Relaxed point defects in MgZn2As2 (P-3m1)

Each is one defect in a periodic cell, named by the atoms that it adds and removes. Nearby atoms may have rearranged, and its site needn't be the most stable one. Unless it was free, the lattice is the bulk crystal's, which may come from another functional.

One interstitial H atom (As20HMg10Zn20, charge +1), loosely relaxed in r2SCAN:
51
Lattice="6.076 -3.508 6.6888 8.1013 0 -6.6888 4.0507 7.016 6.6888" pbc="T T T"
Zn 10.115 -1.183 -4.152
Zn 6.074 1.196 -2.554
Zn 10.157 1.212 -2.532
As 8.104 2.413 -1.905
As 10.123 -1.108 -1.575
H 8.043 2.31 -0.344
Mg 12.021 0.144 -0.056
Mg 4.044 0.01 0.011
Mg 10.252 3.594 0.042
Mg 8.081 -0.164 0.099
Zn 14.158 -1.174 1.487
As 12.083 -2.373 1.59
As 2.07 1.132 1.593
As 6.075 1.172 1.598
As 10.076 1.19 1.574
As 14.161 1.227 1.625
As 8.114 4.669 1.587
As 8.095 -2.346 1.695
As 12.169 4.651 1.666
Zn 6.051 -1.159 2.522
Zn 10.107 -1.121 2.523
Zn 12.091 2.303 2.535
Zn 4.05 2.361 2.485
Zn 8.069 2.358 2.516
Zn 10.144 5.83 2.512
Zn 6.115 1.212 4.209
Zn 10.129 1.225 4.193
Zn 14.181 1.264 4.189
Zn 4.074 4.725 4.183
Zn 8.144 4.715 4.188
Zn 8.108 -2.286 4.311
Zn 12.154 4.718 4.26
As 10.166 -1.105 5.101
As 4.067 2.394 5.08
As 8.123 2.399 5.101
As 12.146 2.384 5.128
As 16.221 2.367 5.121
As 6.099 5.863 5.082
As 10.128 5.905 5.118
As 6.083 -1.098 5.17
Mg 8.22 0.114 6.634
Mg 12.048 0.094 6.746
Mg 6.106 3.511 6.709
Mg 10.117 3.566 6.725
Mg 14.18 3.552 6.7
Mg 4.077 6.829 6.677
As 10.104 1.191 8.306
As 8.098 4.675 8.352
Zn 8.097 2.346 9.236
Zn 12.163 2.323 9.169
Zn 8.132 4.723 10.967

One interstitial H atom (As20HMg10Zn20, charge -1), relaxed in r2SCAN:
51
Lattice="6.076 -3.508 6.6888 8.1013 0 -6.6888 4.0507 7.016 6.6888" pbc="T T T"
Zn 10.053 -1.118 -4.202
Zn 8.127 1.406 -3.918
H 8.136 -0.129 -3.322
Zn 6.017 1.208 -2.412
Zn 10.261 1.22 -2.403
As 10.2 -1.139 -1.592
As 8.122 2.387 -1.584
Mg 4.045 -0.024 0.014
Mg 8.135 0.035 -0.034
Mg 10.122 3.531 -0.016
Mg 12.23 -0.023 0.056
As 12.098 4.68 1.536
As 8.102 -2.314 1.567
As 12.07 -2.331 1.57
As 14.167 1.102 1.606
As 2.156 1.204 1.573
As 6.104 1.152 1.577
As 10.147 1.2 1.596
As 8.04 4.643 1.593
Zn 6.058 -1.178 2.469
Zn 10.092 -1.124 2.501
Zn 8.109 2.316 2.479
Zn 4.119 2.378 2.514
Zn 12.179 2.365 2.454
Zn 10.054 5.848 2.461
Zn 14.171 1.126 4.097
Zn 12.149 4.872 4.136
Zn 8.134 -2.302 4.17
Zn 6.127 1.17 4.178
Zn 10.179 1.256 4.201
Zn 4.074 4.733 4.182
Zn 8.054 4.671 4.186
As 16.192 2.342 5.041
As 12.194 2.458 5.035
As 6.1 -1.161 5.07
As 10.102 -1.086 5.092
As 4.151 2.408 5.09
As 8.122 2.356 5.087
As 6.068 5.899 5.081
As 10.054 5.87 5.072
Mg 8.058 -0.009 6.743
Mg 12.141 0.076 6.657
Mg 10.115 3.539 6.676
Mg 14.19 3.5 6.655
Mg 6.089 3.421 6.808
As 10.118 1.192 8.266
As 8.091 4.672 8.292
Zn 8.058 2.325 9.137
Zn 12.126 2.374 9.16
Zn 8.139 4.681 10.862
Mg 10.105 3.503 13.321
